Relaxed structures from a DFT study of Pt(CH3)2(CO) adsorbed on Si-terminated PtSi(011) (axes b < a < c)

They can include metastable forms and reference structures, such as a clean host or a free molecule. Learned potentials proposed many of the starting structures, and made any amorphous part.

A slab (C3H6OPt49Si48), relaxed in rev-vdW-DF2 with the first 48 atoms held:
107
Lattice="13.2958 0 0 -5.9615 11.8844 0 0 0 25" pbc="T T F"
Si 6.135 1.099 6
Si 12.101 1.52 6
Si 1.321 4.07 6
Si 7.286 4.491 6
Si -3.494 7.041 6
Si 2.472 7.462 6
Si 4.988 10.012 6
Si -2.342 10.433 6
Pt 3.877 0.831 6.859
Pt 8.06 2.352 6.859
Pt -0.938 3.802 6.859
Pt 3.245 5.323 6.859
Pt 7.544 6.773 6.859
Pt -1.569 8.294 6.859
Pt 2.729 9.744 6.859
Pt 6.912 11.265 6.859
Pt 10.164 0.376 7.21
Pt 1.167 1.826 7.21
Pt 5.35 3.347 7.21
Pt 9.648 4.797 7.21
Pt 0.535 6.318 7.21
Pt 4.834 7.768 7.21
Pt -4.279 9.289 7.21
Pt 0.019 10.739 7.21
Si 7.906 0.108 8.069
Si 10.422 2.658 8.069
Si 3.091 3.079 8.069
Si 5.607 5.629 8.069
Si -1.723 6.051 8.069
Si 0.793 8.601 8.069
Si 6.758 9.022 8.069
Si -4.021 11.572 8.069
Si 4.608 0.151 9.099
Si 7.124 2.701 9.099
Si -0.206 3.122 9.099
Si 2.31 5.672 9.099
Si 8.275 6.093 9.099
Si -2.505 8.643 9.099
Si 3.461 9.065 9.099
Si 5.977 11.615 9.099
Pt 0.567 0.984 9.958
Pt 4.866 2.433 9.958
Pt 9.049 3.955 9.958
Pt 0.051 5.405 9.958
Pt 4.234 6.926 9.958
Pt 8.533 8.376 9.958
Pt -0.58 9.897 9.958
Pt 3.719 11.347 9.958
Pt -2.681 6.399 10.241
Pt 6.95 0.468 10.275
Pt 11.175 1.964 10.257
Pt 2.134 3.443 10.258
Pt 6.365 4.944 10.266
Pt 1.547 7.906 10.281
Pt 5.805 9.388 10.267
Pt -3.271 10.89 10.267
Si 2.839 1.309 11.128
Si 8.943 1.643 11.124
Si -1.963 4.255 11.111
Si 4.135 4.605 11.116
Si 6.508 7.245 11.122
Si -0.709 7.604 11.086
Si 1.711 10.217 11.117
Si 7.792 10.557 11.125
Si -0.425 1.248 12.295
Si 5.527 1.653 12.296
Si 8.043 4.191 12.289
Si 0.744 4.626 12.291
Si 3.271 7.175 12.275
Si 9.179 7.615 12.284
Si -1.613 10.184 12.27
Si 4.397 10.589 12.294
Pt 10.554 1.017 13.044
Pt 5.732 3.958 13.048
Pt 10.013 5.413 13.03
Pt 0.97 6.951 12.999
Pt 1.541 2.45 13.065
Pt 5.221 8.393 13.054
Pt -3.934 9.928 13.054
Pt 0.382 11.346 13.086
Pt 3.566 0.452 13.216
Pt 7.828 1.9 13.201
Pt -1.238 3.429 13.244
Pt 3.053 4.872 13.199
Pt 7.247 6.38 13.204
Pt -1.826 7.888 13.163
Pt 2.46 9.37 13.202
Pt 6.684 10.842 13.208
Si -1.022 5.726 14.011
Si 0.136 9.087 14.036
Si 1.287 0.199 14.189
Si 3.828 2.731 14.189
Si 9.758 3.151 14.174
Si 4.975 6.126 14.174
Si 7.482 8.677 14.17
Si 2.693 11.657 14.165
Pt -0.169 7.207 15.64
H 1.332 4.972 15.998
C 0.529 5.401 16.608
H -2.514 6.289 16.645
H -0.286 4.681 16.735
H -2.395 8.073 16.846
C 0.853 8.379 16.813
C -1.866 7.118 16.944
H 0.912 5.709 17.587
O 1.441 8.969 17.604
H -1.499 6.971 17.965

A slab (C3H6OPt49Si48), relaxed in rev-vdW-DF2 with the first 48 atoms held:
107
Lattice="13.2958 0 0 -5.9615 11.8844 0 0 0 25" pbc="T T F"
Si 6.135 1.099 6
Si 12.101 1.52 6
Si 1.321 4.07 6
Si 7.286 4.491 6
Si -3.494 7.041 6
Si 2.472 7.462 6
Si 4.988 10.012 6
Si -2.342 10.433 6
Pt 3.877 0.831 6.859
Pt 8.06 2.352 6.859
Pt -0.938 3.802 6.859
Pt 3.245 5.323 6.859
Pt 7.544 6.773 6.859
Pt -1.569 8.294 6.859
Pt 2.729 9.744 6.859
Pt 6.912 11.265 6.859
Pt 10.164 0.376 7.21
Pt 1.167 1.826 7.21
Pt 5.35 3.347 7.21
Pt 9.648 4.797 7.21
Pt 0.535 6.318 7.21
Pt 4.834 7.768 7.21
Pt -4.279 9.289 7.21
Pt 0.019 10.739 7.21
Si 7.906 0.108 8.069
Si 10.422 2.658 8.069
Si 3.091 3.079 8.069
Si 5.607 5.629 8.069
Si -1.723 6.051 8.069
Si 0.793 8.601 8.069
Si 6.758 9.022 8.069
Si -4.021 11.572 8.069
Si 4.608 0.151 9.099
Si 7.124 2.701 9.099
Si -0.206 3.122 9.099
Si 2.31 5.672 9.099
Si 8.275 6.093 9.099
Si -2.505 8.643 9.099
Si 3.461 9.065 9.099
Si 5.977 11.615 9.099
Pt 0.567 0.984 9.958
Pt 4.866 2.433 9.958
Pt 9.049 3.955 9.958
Pt 0.051 5.405 9.958
Pt 4.234 6.926 9.958
Pt 8.533 8.376 9.958
Pt -0.58 9.897 9.958
Pt 3.719 11.347 9.958
Pt 6.955 0.473 10.257
Pt 11.172 1.965 10.262
Pt 2.135 3.442 10.257
Pt 6.357 4.937 10.264
Pt -2.674 6.43 10.291
Pt 1.556 7.91 10.265
Pt 5.807 9.387 10.268
Pt -3.269 10.877 10.268
Si 2.841 1.301 11.117
Si 8.939 1.638 11.124
Si -1.976 4.27 11.092
Si 4.122 4.611 11.122
Si 6.509 7.239 11.111
Si -0.676 7.6 11.115
Si 1.7 10.214 11.126
Si 7.803 10.549 11.125
Si -0.433 1.217 12.28
Si 5.524 1.64 12.285
Si 8.038 4.17 12.291
Si 0.701 4.632 12.312
Si 3.2 7.169 12.286
Si 9.18 7.565 12.279
Si -1.581 10.11 12.289
Si 4.374 10.553 12.289
Pt 10.539 0.971 13.037
Pt 1.533 2.434 13.046
Pt 5.711 3.951 13.044
Pt 0.864 6.946 13.046
Pt 5.194 8.363 13.029
Pt 0.392 11.333 13.023
Pt 10.003 5.352 13.096
Pt -3.916 9.879 13.065
Pt 3.568 0.415 13.189
Pt 7.823 1.881 13.205
Pt -1.256 3.401 13.162
Pt 3.007 4.878 13.199
Pt 7.24 6.357 13.191
Pt -1.871 7.82 13.196
Pt 2.423 9.345 13.224
Pt 6.684 10.806 13.199
Si 3.801 2.711 14.149
Si 9.763 3.119 14.145
Si 7.442 8.644 14.14
Si 1.292 0.169 14.164
Si -1.024 5.735 14.159
Si 4.955 6.107 14.163
Si 0.177 9.109 14.214
Si 2.66 11.624 14.161
Pt -1.617 8.911 15.715
H 9.433 7.445 15.87
C -0.665 5.385 15.972
H 0.116 4.617 16.068
H -1.583 5.029 16.464
H -0.329 6.312 16.461
C -3.451 8.207 16.545
H -4.151 9.05 16.64
C -1.072 9.773 17.247
H -3.277 7.77 17.538
O -0.701 10.325 18.19

A slab (C3H6OPt49Si48), relaxed in rev-vdW-DF2 with the first 48 atoms held:
107
Lattice="13.2958 0 0 -5.9615 11.8844 0 0 0 25" pbc="T T F"
Si 6.135 1.099 6
Si 12.101 1.52 6
Si 1.321 4.07 6
Si 7.286 4.491 6
Si -3.494 7.041 6
Si 2.472 7.462 6
Si 4.988 10.012 6
Si -2.342 10.433 6
Pt 3.877 0.831 6.859
Pt 8.06 2.352 6.859
Pt -0.938 3.802 6.859
Pt 3.245 5.323 6.859
Pt 7.544 6.773 6.859
Pt -1.569 8.294 6.859
Pt 2.729 9.744 6.859
Pt 6.912 11.265 6.859
Pt 10.164 0.376 7.21
Pt 1.167 1.826 7.21
Pt 5.35 3.347 7.21
Pt 9.648 4.797 7.21
Pt 0.535 6.318 7.21
Pt 4.834 7.768 7.21
Pt -4.279 9.289 7.21
Pt 0.019 10.739 7.21
Si 7.906 0.108 8.069
Si 10.422 2.658 8.069
Si 3.091 3.079 8.069
Si 5.607 5.629 8.069
Si -1.723 6.051 8.069
Si 0.793 8.601 8.069
Si 6.758 9.022 8.069
Si -4.021 11.572 8.069
Si 4.608 0.151 9.099
Si 7.124 2.701 9.099
Si -0.206 3.122 9.099
Si 2.31 5.672 9.099
Si 8.275 6.093 9.099
Si -2.505 8.643 9.099
Si 3.461 9.065 9.099
Si 5.977 11.615 9.099
Pt 0.567 0.984 9.958
Pt 4.866 2.433 9.958
Pt 9.049 3.955 9.958
Pt 0.051 5.405 9.958
Pt 4.234 6.926 9.958
Pt 8.533 8.376 9.958
Pt -0.58 9.897 9.958
Pt 3.719 11.347 9.958
Pt 11.161 1.963 10.25
Pt 6.948 0.469 10.256
Pt 2.145 3.444 10.263
Pt 6.362 4.939 10.263
Pt -2.687 6.409 10.286
Pt 1.548 7.905 10.28
Pt 5.806 9.389 10.266
Pt -3.265 10.885 10.266
Si 2.85 1.3 11.125
Si 8.923 1.64 11.114
Si -1.941 4.264 11.079
Si 4.135 4.611 11.129
Si 6.503 7.246 11.122
Si -0.689 7.598 11.1
Si 1.701 10.216 11.124
Si 7.798 10.55 11.12
Si -0.394 1.209 12.279
Si 5.548 1.671 12.297
Si 8.038 4.228 12.288
Si 0.756 4.605 12.278
Si 3.238 7.167 12.296
Si 9.181 7.622 12.277
Si -1.559 10.177 12.286
Si 4.38 10.546 12.29
Pt 10.551 0.963 13.025
Pt 10.013 5.459 13.042
Pt 5.211 8.379 13.049
Pt -3.894 9.916 13.047
Pt 0.419 11.383 13.045
Pt 1.586 2.421 13.053
Pt -1.197 3.362 13.139
Pt 5.734 3.969 13.064
Pt 0.907 6.914 13.096
Pt 3.6 0.44 13.209
Pt 7.864 1.925 13.242
Pt 3.039 4.88 13.216
Pt 7.232 6.401 13.208
Pt -1.791 7.902 13.171
Pt 2.422 9.329 13.2
Pt 6.696 10.818 13.204
Si 9.831 3.152 14.004
Si -0.988 5.713 14.01
Si 1.311 0.176 14.17
Si 3.839 2.729 14.19
Si 4.963 6.133 14.188
Si 7.491 8.679 14.186
Si 0.145 9.126 14.173
Si 2.674 11.618 14.168
Pt -2.241 4.559 15.648
H -3.087 6.996 16.427
H -0.28 2.965 16.526
H 0.294 4.669 16.634
H -1.301 6.952 16.658
C 9.77 3.718 16.836
C -0.541 3.986 16.826
C -2.239 6.401 16.784
O 9.071 3.297 17.646
H -2.369 6.122 17.836
H -0.835 4.029 17.879

A slab (C3H6OPt49Si48), relaxed in rev-vdW-DF2 with the first 48 atoms held:
107
Lattice="13.2958 0 0 -5.9615 11.8844 0 0 0 25" pbc="T T F"
Si 6.135 1.099 6
Si 12.101 1.52 6
Si 1.321 4.07 6
Si 7.286 4.491 6
Si -3.494 7.041 6
Si 2.472 7.462 6
Si 4.988 10.012 6
Si -2.342 10.433 6
Pt 3.877 0.831 6.859
Pt 8.06 2.352 6.859
Pt -0.938 3.802 6.859
Pt 3.245 5.323 6.859
Pt 7.544 6.773 6.859
Pt -1.569 8.294 6.859
Pt 2.729 9.744 6.859
Pt 6.912 11.265 6.859
Pt 10.164 0.376 7.21
Pt 1.167 1.826 7.21
Pt 5.35 3.347 7.21
Pt 9.648 4.797 7.21
Pt 0.535 6.318 7.21
Pt 4.834 7.768 7.21
Pt -4.279 9.289 7.21
Pt 0.019 10.739 7.21
Si 7.906 0.108 8.069
Si 10.422 2.658 8.069
Si 3.091 3.079 8.069
Si 5.607 5.629 8.069
Si -1.723 6.051 8.069
Si 0.793 8.601 8.069
Si 6.758 9.022 8.069
Si -4.021 11.572 8.069
Si 4.608 0.151 9.099
Si 7.124 2.701 9.099
Si -0.206 3.122 9.099
Si 2.31 5.672 9.099
Si 8.275 6.093 9.099
Si -2.505 8.643 9.099
Si 3.461 9.065 9.099
Si 5.977 11.615 9.099
Pt 0.567 0.984 9.958
Pt 4.866 2.433 9.958
Pt 9.049 3.955 9.958
Pt 0.051 5.405 9.958
Pt 4.234 6.926 9.958
Pt 8.533 8.376 9.958
Pt -0.58 9.897 9.958
Pt 3.719 11.347 9.958
Pt -3.28 10.872 10.241
Pt 6.96 0.473 10.267
Pt 11.176 1.966 10.258
Pt 2.132 3.442 10.281
Pt 6.358 4.936 10.276
Pt -2.676 6.421 10.266
Pt 1.548 7.913 10.267
Pt 5.799 9.384 10.257
Si 2.874 1.29 11.086
Si 8.952 1.639 11.128
Si -1.979 4.275 11.115
Si 4.125 4.625 11.117
Si 6.514 7.245 11.124
Si -0.683 7.581 11.122
Si 1.702 10.212 11.125
Si 7.777 10.552 11.111
Si -0.439 1.254 12.291
Si 5.585 1.639 12.271
Si 8.054 4.196 12.296
Si 0.706 4.656 12.274
Si 3.253 7.192 12.294
Si 9.195 7.583 12.289
Si -1.55 10.134 12.285
Si 4.399 10.579 12.295
Pt 1.538 2.499 12.999
Pt 10.023 5.413 13.048
Pt 5.232 8.404 13.044
Pt -3.892 9.892 13.031
Pt 10.554 0.991 13.065
Pt 5.729 3.943 13.086
Pt 0.92 6.945 13.054
Pt 0.436 11.334 13.054
Pt 3.628 0.419 13.164
Pt 7.86 1.904 13.215
Pt -1.255 3.428 13.198
Pt 3.031 4.915 13.203
Pt 7.243 6.364 13.201
Pt -1.788 7.853 13.203
Pt 2.453 9.35 13.208
Pt 6.713 10.83 13.244
Si 1.334 0.169 14.011
Si 3.82 2.71 14.036
Si 9.779 3.161 14.188
Si -0.996 5.708 14.173
Si 4.971 6.148 14.165
Si 7.496 8.65 14.175
Si 0.16 9.093 14.17
Si 2.694 11.639 14.189
Pt 2.273 1.595 15.641
H -0.38 2.009 16.007
C 0.342 1.44 16.604
H 0.027 0.395 16.698
H -3.508 10.97 16.656
C 2.882 3.024 16.816
H -1.948 11.845 16.849
C 2.925 0.029 16.949
H 0.459 1.886 17.598
O 3.159 3.807 17.61
H 2.637 0.301 17.97

A slab (C3H6OPt49Si48), relaxed in rev-vdW-DF2 with the first 48 atoms held:
107
Lattice="13.2958 0 0 -5.9615 11.8844 0 0 0 25" pbc="T T F"
Si 6.135 1.099 6
Si 12.101 1.52 6
Si 1.321 4.07 6
Si 7.286 4.491 6
Si -3.494 7.041 6
Si 2.472 7.462 6
Si 4.988 10.012 6
Si -2.342 10.433 6
Pt 3.877 0.831 6.859
Pt 8.06 2.352 6.859
Pt -0.938 3.802 6.859
Pt 3.245 5.323 6.859
Pt 7.544 6.773 6.859
Pt -1.569 8.294 6.859
Pt 2.729 9.744 6.859
Pt 6.912 11.265 6.859
Pt 10.164 0.376 7.21
Pt 1.167 1.826 7.21
Pt 5.35 3.347 7.21
Pt 9.648 4.797 7.21
Pt 0.535 6.318 7.21
Pt 4.834 7.768 7.21
Pt -4.279 9.289 7.21
Pt 0.019 10.739 7.21
Si 7.906 0.108 8.069
Si 10.422 2.658 8.069
Si 3.091 3.079 8.069
Si 5.607 5.629 8.069
Si -1.723 6.051 8.069
Si 0.793 8.601 8.069
Si 6.758 9.022 8.069
Si -4.021 11.572 8.069
Si 4.608 0.151 9.099
Si 7.124 2.701 9.099
Si -0.206 3.122 9.099
Si 2.31 5.672 9.099
Si 8.275 6.093 9.099
Si -2.505 8.643 9.099
Si 3.461 9.065 9.099
Si 5.977 11.615 9.099
Pt 0.567 0.984 9.958
Pt 4.866 2.433 9.958
Pt 9.049 3.955 9.958
Pt 0.051 5.405 9.958
Pt 4.234 6.926 9.958
Pt 8.533 8.376 9.958
Pt -0.58 9.897 9.958
Pt 3.719 11.347 9.958
Pt -2.677 6.399 10.248
Pt 6.945 0.471 10.28
Pt 11.174 1.964 10.256
Pt 2.136 3.444 10.262
Pt 6.362 4.943 10.267
Pt 1.547 7.899 10.285
Pt 5.805 9.389 10.266
Pt -3.272 10.889 10.263
Si 2.84 1.307 11.129
Si 8.943 1.644 11.124
Si -1.96 4.254 11.113
Si 4.133 4.605 11.121
Si 6.507 7.245 11.12
Si -0.706 7.605 11.078
Si 1.712 10.218 11.1
Si 7.792 10.558 11.125
Si -0.421 1.251 12.297
Si 5.527 1.651 12.296
Si 8.033 4.186 12.289
Si 0.745 4.625 12.291
Si 3.269 7.168 12.275
Si 9.165 7.617 12.279
Si -1.612 10.17 12.277
Si 4.407 10.597 12.287
Pt 10.559 1.022 13.045
Pt 5.724 3.958 13.049
Pt 9.998 5.406 13.02
Pt 0.964 6.943 13.037
Pt 5.221 8.393 13.048
Pt 1.548 2.449 13.065
Pt -1.844 7.865 13.139
Pt -3.934 9.93 13.054
Pt 0.384 11.338 13.096
Pt 3.571 0.448 13.217
Pt 7.824 1.891 13.2
Pt -1.234 3.435 13.243
Pt 3.05 4.879 13.208
Pt 7.24 6.379 13.203
Pt 2.477 9.371 13.172
Pt 6.687 10.842 13.209
Si -1.023 5.743 14.008
Si 0.158 9.107 14.011
Si 1.29 0.198 14.19
Si 3.828 2.73 14.187
Si 9.758 3.143 14.169
Si 4.972 6.131 14.186
Si 7.478 8.677 14.171
Si 2.704 11.65 14.172
Pt -0.283 7.457 15.647
H 2.249 8.008 16.425
H -2.656 8.258 16.585
H -1.541 9.672 16.591
H 1.271 9.498 16.688
C -0.32 5.915 16.824
C 1.296 8.408 16.79
C -1.649 8.61 16.833
O -0.287 5.086 17.62
H 1.13 8.13 17.836
H -1.413 8.43 17.887

A slab (C3H6OPt49Si48), relaxed in rev-vdW-DF2 with the first 48 atoms held:
107
Lattice="13.2958 0 0 -5.9615 11.8844 0 0 0 25" pbc="T T F"
Si 6.135 1.099 6
Si 12.101 1.52 6
Si 1.321 4.07 6
Si 7.286 4.491 6
Si -3.494 7.041 6
Si 2.472 7.462 6
Si 4.988 10.012 6
Si -2.342 10.433 6
Pt 3.877 0.831 6.859
Pt 8.06 2.352 6.859
Pt -0.938 3.802 6.859
Pt 3.245 5.323 6.859
Pt 7.544 6.773 6.859
Pt -1.569 8.294 6.859
Pt 2.729 9.744 6.859
Pt 6.912 11.265 6.859
Pt 10.164 0.376 7.21
Pt 1.167 1.826 7.21
Pt 5.35 3.347 7.21
Pt 9.648 4.797 7.21
Pt 0.535 6.318 7.21
Pt 4.834 7.768 7.21
Pt -4.279 9.289 7.21
Pt 0.019 10.739 7.21
Si 7.906 0.108 8.069
Si 10.422 2.658 8.069
Si 3.091 3.079 8.069
Si 5.607 5.629 8.069
Si -1.723 6.051 8.069
Si 0.793 8.601 8.069
Si 6.758 9.022 8.069
Si -4.021 11.572 8.069
Si 4.608 0.151 9.099
Si 7.124 2.701 9.099
Si -0.206 3.122 9.099
Si 2.31 5.672 9.099
Si 8.275 6.093 9.099
Si -2.505 8.643 9.099
Si 3.461 9.065 9.099
Si 5.977 11.615 9.099
Pt 0.567 0.984 9.958
Pt 4.866 2.433 9.958
Pt 9.049 3.955 9.958
Pt 0.051 5.405 9.958
Pt 4.234 6.926 9.958
Pt 8.533 8.376 9.958
Pt -0.58 9.897 9.958
Pt 3.719 11.347 9.958
Pt 6.955 0.473 10.257
Pt 11.172 1.965 10.261
Pt 2.135 3.442 10.257
Pt 6.357 4.937 10.264
Pt -2.674 6.43 10.291
Pt 1.556 7.91 10.264
Pt 5.807 9.387 10.268
Pt -3.269 10.877 10.268
Si 2.841 1.301 11.117
Si 8.939 1.638 11.124
Si -1.976 4.27 11.092
Si 4.122 4.611 11.122
Si 6.509 7.239 11.111
Si -0.676 7.6 11.116
Si 1.7 10.214 11.126
Si 7.803 10.549 11.125
Si -0.433 1.217 12.28
Si 5.524 1.64 12.285
Si 8.038 4.17 12.291
Si 0.701 4.632 12.312
Si 3.201 7.169 12.286
Si 9.18 7.565 12.279
Si -1.581 10.11 12.29
Si 4.374 10.553 12.289
Pt 10.539 0.972 13.037
Pt 1.533 2.434 13.046
Pt 5.712 3.951 13.044
Pt 0.864 6.946 13.046
Pt 5.194 8.363 13.029
Pt 0.392 11.332 13.024
Pt 10.003 5.352 13.096
Pt -3.916 9.879 13.064
Pt 3.569 0.415 13.189
Pt 7.823 1.881 13.205
Pt -1.256 3.401 13.162
Pt 3.007 4.878 13.2
Pt 7.241 6.357 13.191
Pt -1.871 7.82 13.197
Pt 2.424 9.345 13.223
Pt 6.685 10.806 13.199
Si 3.801 2.711 14.149
Si 9.763 3.119 14.145
Si 7.443 8.644 14.14
Si 1.292 0.168 14.164
Si -1.024 5.735 14.159
Si 4.955 6.107 14.163
Si 0.178 9.109 14.214
Si 2.66 11.624 14.161
Pt -1.61 8.9 15.72
H 9.441 7.431 15.875
C -0.667 5.383 15.971
H 0.08 4.581 16.069
H -1.596 5.072 16.472
H -0.286 6.297 16.452
C -3.445 8.195 16.548
H -4.145 9.039 16.637
C -1.06 9.759 17.251
H -3.274 7.764 17.544
O -0.684 10.311 18.193
